Relaxed structures: Pm-3m KMgF3(110) on Fd-3m Y2Ti2O7(110)

3 cells of KMgF3(110) on 1 of Y2Ti2O7(110), with [1-11] along [1-10]; the film is strained by +4.2% and +4.2% in the plane and −2.4% along its normal. The learned potential PET-MAD placed the film on the substrate, for up to three pairs of terminations. DFT then relaxed up to 6 Å on each side of the interface, with the rest of the substrate held and the rest of the film rigid, and the same atoms of each slab alone.

The interface (63 F, 21 K, 21 Mg, 84 O, 24 Ti and 24 Y atoms), relaxed in r2SCAN+rVV10:
237
Lattice="7.1271 0 0 0 10.0793 0 0 0 56" pbc="T T F"
O 2 2.576 7.339
O 5.124 2.575 7.336
Ti 3.562 3.559 7.692
Y 7.125 4.025 7.657
O 2.16 5.068 7.873
O 4.972 5.071 7.874
O 0.002 5.932 8.959
O 0 9.928 9.231
O 3.562 0.152 9.281
Y 1.793 1.359 9.314
Y 5.333 1.358 9.314
O 3.564 7.019 9.271
O 7.126 2.785 9.352
O 3.563 3.017 9.408
Ti 1.869 6.147 9.364
Ti 5.257 6.149 9.363
O 1.45 7.645 10.625
O 5.677 7.645 10.625
O 2 5.03 10.796
O 5.125 5.031 10.794
Y 3.565 8.757 10.814
Ti 0 8.946 10.794
Y 0.001 3.649 11.31
Ti 3.565 3.728 11.268
O 1.444 0.04 11.426
O 5.68 0.04 11.423
O 2.118 2.55 11.47
O 5.01 2.55 11.471
O 3.562 7.64 12.809
O 3.566 0.519 12.935
Ti 1.795 1.181 12.904
Ti 5.347 1.183 12.905
O 0 2.076 12.917
O 3.563 4.652 12.866
O 7.125 5.097 12.923
Y 5.402 6.449 12.871
Y 1.722 6.451 12.869
O 7.126 8.039 12.872
O 1.461 0 14.349
O 5.666 0 14.349
O 2.103 2.52 14.349
O 5.024 2.52 14.349
Y 0 3.78 14.67
Ti 3.564 3.78 14.67
Ti 0 8.819 14.67
Y 3.564 8.819 14.67
O 2.103 5.04 14.991
O 5.024 5.04 14.991
O 1.461 7.559 14.991
O 5.666 7.559 14.991
O 3.564 0 16.452
Y 1.782 1.26 16.452
Y 5.345 1.26 16.452
O 0 2.52 16.452
O 3.564 2.974 16.452
O 0 5.494 16.452
Ti 1.782 6.3 16.452
Ti 5.345 6.3 16.452
O 3.564 7.106 16.452
O 0 9.625 16.452
O 2.103 5.04 17.913
O 5.024 5.04 17.913
O 1.461 7.559 17.913
O 5.666 7.559 17.913
Y 0 3.78 18.234
Ti 3.564 3.78 18.234
Ti 0 8.819 18.234
Y 3.564 8.819 18.234
O 1.461 0 18.555
O 5.666 0 18.555
O 2.103 2.52 18.555
O 5.024 2.52 18.555
O 3.564 0.454 20.015
Ti 1.782 1.26 20.015
Ti 5.345 1.26 20.015
O 0 2.066 20.015
O 3.564 4.586 20.015
O 0 5.04 20.015
Y 1.782 6.3 20.015
Y 5.345 6.3 20.015
O 3.564 7.559 20.015
O 0 8.013 20.015
O 1.461 0 21.476
O 5.666 0 21.476
O 2.103 2.52 21.476
O 5.024 2.52 21.476
Y 0 3.78 21.797
Ti 3.564 3.78 21.797
Ti 0 8.819 21.797
Y 3.564 8.819 21.797
O 2.103 5.04 22.118
O 5.024 5.04 22.118
O 1.461 7.559 22.118
O 5.666 7.559 22.118
Y 5.313 1.379 23.535
Ti 1.756 6.237 23.541
O 3.554 7.07 23.535
O 3.595 0.023 23.555
Y 1.846 1.381 23.626
O 0.003 2.588 23.63
O 3.594 3.01 23.585
O 7.114 5.491 23.568
Ti 5.346 6.219 23.589
O 7.123 9.759 23.625
O 5.733 7.666 24.85
O 2.075 5.094 25.048
O 1.437 7.594 24.961
O 4.951 5.145 25.112
Y 3.614 8.604 25.154
Ti 7.124 8.784 25.242
Y 0.004 3.794 25.549
Ti 3.515 3.899 25.626
O 2.104 2.586 25.701
O 1.693 10.074 25.655
O 5.071 2.652 25.82
O 5.522 10.052 25.839
O 0.074 8.144 27.047
Ti 1.768 1.138 27.066
Ti 5.496 1.28 27.103
O 0.084 2.012 27.121
Y 1.662 6.415 27.052
O 3.547 7.662 27.1
O 7.068 5.141 27.226
O 3.369 4.737 27.263
O 3.615 1.171 27.585
Y 5.162 6.069 27.589
O 1.552 9.936 28.415
Y 3.833 9.215 28.602
O 5.793 0.292 28.796
Ti 0.06 8.653 28.803
O 5.521 7.776 29.002
O 1.167 7.244 29.242
F 5.01 5.044 29.61
F 0.568 2.138 29.987
K 0.378 4.557 30.357
F 3.146 8.747 30.521
Mg 6.346 1.068 30.814
F 0.273 9.235 30.849
F 4.946 2.521 30.948
K 2.553 1.092 31.082
Mg 4.064 4.274 31.124
F 2.846 5.844 31.139
Mg 1.744 7.519 31.151
K 5.134 7.42 31.409
F 5.058 10.064 32.222
F 2.724 3.392 32.296
F 0.357 6.663 32.285
F 0.292 1.595 32.519
F 5.218 5.008 32.478
F 2.598 8.227 32.787
F 2.778 0.887 33.758
K 5.185 2.496 33.781
Mg 1.558 2.557 33.767
F 0.445 4.225 33.836
Mg 6.42 5.862 33.827
K 0.357 9.307 33.797
Mg 3.95 9.287 33.805
K 2.791 5.833 33.881
F 5.217 7.591 33.897
F 5.201 0.082 35.11
F 2.828 3.395 35.125
F 0.488 6.752 35.136
F 0.446 1.727 35.209
F 5.203 5.065 35.192
F 2.873 8.505 35.302
K 2.807 0.871 36.556
Mg 6.37 0.871 36.556
F 5.182 2.55 36.556
K 0.431 4.23 36.556
Mg 3.995 4.23 36.556
F 2.807 5.91 36.556
Mg 1.619 7.59 36.556
K 5.182 7.59 36.556
F 0.431 9.27 36.556
F 5.182 0.031 37.92
F 0.431 1.71 37.92
F 2.807 3.39 37.92
F 5.182 5.07 37.92
F 0.431 6.75 37.92
F 2.807 8.43 37.92
F 2.807 0.871 39.283
Mg 1.619 2.55 39.283
K 5.182 2.55 39.283
F 0.431 4.23 39.283
K 2.807 5.91 39.283
Mg 6.37 5.91 39.283
F 5.182 7.59 39.283
K 0.431 9.27 39.283
Mg 3.995 9.27 39.283
F 5.182 0.031 40.647
F 0.431 1.71 40.647
F 2.807 3.39 40.647
F 5.182 5.07 40.647
F 0.431 6.75 40.647
F 2.807 8.43 40.647
K 2.807 0.871 42.011
Mg 6.37 0.871 42.011
F 5.182 2.55 42.011
K 0.431 4.23 42.011
Mg 3.995 4.23 42.011
F 2.807 5.91 42.011
Mg 1.619 7.59 42.011
K 5.182 7.59 42.011
F 0.431 9.27 42.011
F 5.182 0.031 43.375
F 0.431 1.71 43.375
F 2.807 3.39 43.375
F 5.182 5.07 43.375
F 0.431 6.75 43.375
F 2.807 8.43 43.375
K 5.145 2.522 44.722
K 2.77 5.882 44.722
K 0.394 9.242 44.722
F 2.818 0.878 44.76
Mg 1.607 2.541 44.766
F 0.443 4.237 44.76
Mg 6.358 5.9 44.766
F 5.194 7.597 44.76
Mg 3.983 9.26 44.766
F 0.339 1.646 45.975
F 5.09 5.006 45.975
F 2.715 8.366 45.975
F 2.676 3.296 46.306
F 0.3 6.656 46.306
F 5.052 10.015 46.306
Mg 6.403 0.893 47.386
F 5.024 2.434 47.445
Mg 4.027 4.253 47.386
F 2.648 5.794 47.445
Mg 1.651 7.612 47.386
F 0.272 9.154 47.445
K 2.63 0.743 47.692
K 0.255 4.103 47.692
K 5.006 7.462 47.692
F 0.382 1.674 48.67
F 5.134 5.034 48.67
F 2.758 8.394 48.67

The strained slab of Pm-3m KMgF3(110) alone (63 F, 21 K and 21 Mg atoms), relaxed in r2SCAN+rVV10:
105
Lattice="7.1271 0 0 0 10.0793 0 0 0 32" pbc="T T F"
F 0.386 1.673 6.633
F 5.138 5.035 6.634
F 2.76 8.393 6.633
K 2.614 0.73 7.574
K 0.241 4.091 7.569
K 4.988 7.451 7.578
F 5.024 2.434 7.849
F 2.646 5.792 7.848
F 0.271 9.152 7.849
Mg 6.394 0.883 7.896
Mg 4.018 4.243 7.896
Mg 1.642 7.602 7.896
F 2.646 3.272 8.934
F 0.271 6.632 8.936
F 5.021 9.992 8.934
F 0.306 1.616 9.338
F 5.055 4.978 9.339
F 2.683 8.336 9.337
F 2.811 0.868 10.507
Mg 1.607 2.537 10.5
F 0.434 4.228 10.507
Mg 6.358 5.896 10.5
F 5.187 7.588 10.508
Mg 3.983 9.257 10.5
K 5.16 2.53 10.56
K 2.781 5.889 10.56
K 0.407 9.246 10.56
F 5.224 0.055 11.822
F 2.849 3.415 11.822
F 0.473 6.774 11.822
F 0.477 1.738 11.957
F 5.229 5.097 11.957
F 2.853 8.457 11.956
K 2.811 0.867 13.265
Mg 6.374 0.867 13.265
F 5.187 2.547 13.265
K 0.435 4.227 13.265
Mg 3.999 4.227 13.265
F 2.811 5.907 13.265
Mg 1.623 7.587 13.265
K 5.187 7.587 13.265
F 0.435 9.267 13.265
F 5.187 0.027 14.628
F 0.435 1.707 14.628
F 2.811 3.387 14.628
F 5.187 5.067 14.628
F 0.435 6.747 14.628
F 2.811 8.427 14.628
F 2.811 0.867 15.992
Mg 1.623 2.547 15.992
K 5.187 2.547 15.992
F 0.435 4.227 15.992
K 2.811 5.907 15.992
Mg 6.374 5.907 15.992
F 5.187 7.587 15.992
K 0.435 9.267 15.992
Mg 3.999 9.267 15.992
F 5.187 0.027 17.356
F 0.435 1.707 17.356
F 2.811 3.387 17.356
F 5.187 5.067 17.356
F 0.435 6.747 17.356
F 2.811 8.427 17.356
K 2.811 0.867 18.72
Mg 6.374 0.867 18.72
F 5.187 2.547 18.72
K 0.435 4.227 18.72
Mg 3.999 4.227 18.72
F 2.811 5.907 18.72
Mg 1.623 7.587 18.72
K 5.187 7.587 18.72
F 0.435 9.267 18.72
F 5.187 0.027 20.083
F 0.435 1.707 20.083
F 2.811 3.387 20.083
F 5.187 5.067 20.083
F 0.435 6.747 20.083
F 2.811 8.427 20.083
K 5.149 2.519 21.431
K 2.774 5.879 21.431
K 0.398 9.238 21.431
F 2.822 0.874 21.468
Mg 1.611 2.537 21.475
F 0.447 4.234 21.468
Mg 6.362 5.897 21.475
F 5.198 7.594 21.468
Mg 3.987 9.257 21.475
F 0.343 1.643 22.684
F 5.094 5.002 22.684
F 2.719 8.362 22.684
F 2.68 3.292 23.015
F 0.304 6.652 23.015
F 5.056 10.012 23.015
Mg 6.407 0.889 24.095
Mg 4.031 4.249 24.095
Mg 1.655 7.609 24.095
F 5.028 2.431 24.154
F 2.652 5.79 24.154
F 0.276 9.15 24.154
K 2.634 0.739 24.401
K 0.259 4.099 24.401
K 5.01 7.459 24.401
F 0.387 1.671 25.379
F 5.138 5.03 25.379
F 2.762 8.39 25.379
